Relaxed surfaces of PdPtTe3 (R-3m)

Miller indices refer to the conventional cell with roughly a = 4.1 Å, c = 51.8 Å. A slab's termination, or an adsorbate's site, needn't be the most stable one. Unless it was free, the lattice is the bulk crystal's, which may come from another functional.

A (0001) slab with COH3 added as an adsorbate (CH3OPd6Pt6Te18), relaxed in r2SCAN with the first 15 atoms held:
35
Lattice="0 6.9764 0 -6.0417 3.4882 0 0 0 28.6523" pbc="T T F"
Te 0 0 5.681
Te -2.014 3.488 5.681
Te -4.028 6.976 5.681
Pt -4.028 2.325 7.06
Pt 0 2.325 7.06
Pt -2.014 5.814 7.06
Te -2.014 1.163 8.429
Te -4.028 4.651 8.429
Te 0 4.651 8.429
Te 0 0 11.165
Te -2.014 3.488 11.165
Te -4.028 6.976 11.165
Pd -4.028 2.325 12.376
Pd 0 2.325 12.376
Pd -2.014 5.814 12.376
Pd -0.011 4.644 13.784
Pd -4.029 4.656 13.761
Pd -2.011 8.135 13.762
Te -2.059 3.462 15.013
Te -4.033 6.977 14.963
Te 0 6.971 14.961
Te -3.787 2.458 17.584
Te -5.92 5.899 17.741
Te -1.874 5.877 17.748
Pt -5.877 8.226 19.031
Pt -1.907 1.238 19.088
Pt -3.903 4.703 19.077
Te -5.934 3.527 20.427
Te -3.94 7.033 20.433
Te -2.041 3.469 20.571
O -3.346 2.612 21.929
H -3.903 4.322 23.003
C -3.509 3.309 23.151
H -4.23 2.747 23.749
H -2.569 3.375 23.708

A (0001) slab with COH3 added as an adsorbate (CH3OPd6Pt6Te18), relaxed in r2SCAN with the first 15 atoms held:
35
Lattice="0 6.9764 0 -6.0417 3.4882 0 0 0 28.6523" pbc="T T F"
Te 0 0 5.681
Te -2.014 3.488 5.681
Te -4.028 6.976 5.681
Pt -4.028 2.325 7.06
Pt 0 2.325 7.06
Pt -2.014 5.814 7.06
Te -2.014 1.163 8.429
Te -4.028 4.651 8.429
Te 0 4.651 8.429
Te 0 0 11.165
Te -2.014 3.488 11.165
Te -4.028 6.976 11.165
Pd -4.028 2.325 12.376
Pd 0 2.325 12.376
Pd -2.014 5.814 12.376
Pd -2.006 1.158 13.758
Pd -0.011 4.644 13.767
Pd -4.027 4.664 13.767
Te -6.033 3.483 14.961
Te -2.041 3.475 14.981
Te -4.03 7.006 14.981
Te -3.945 2.278 17.594
Te -5.98 5.8 17.745
Te -1.971 5.767 17.745
Pt -1.975 1.14 19.049
Pt -3.99 4.618 19.065
Pt -5.994 8.123 19.065
Te -6 3.464 20.432
Te -2.045 3.425 20.481
Te -3.989 7.035 20.481
O -3.734 2.156 21.657
C -3.744 2.161 23.065
H -4.632 2.675 23.451
H -2.855 2.669 23.461
H -3.739 8.115 23.461
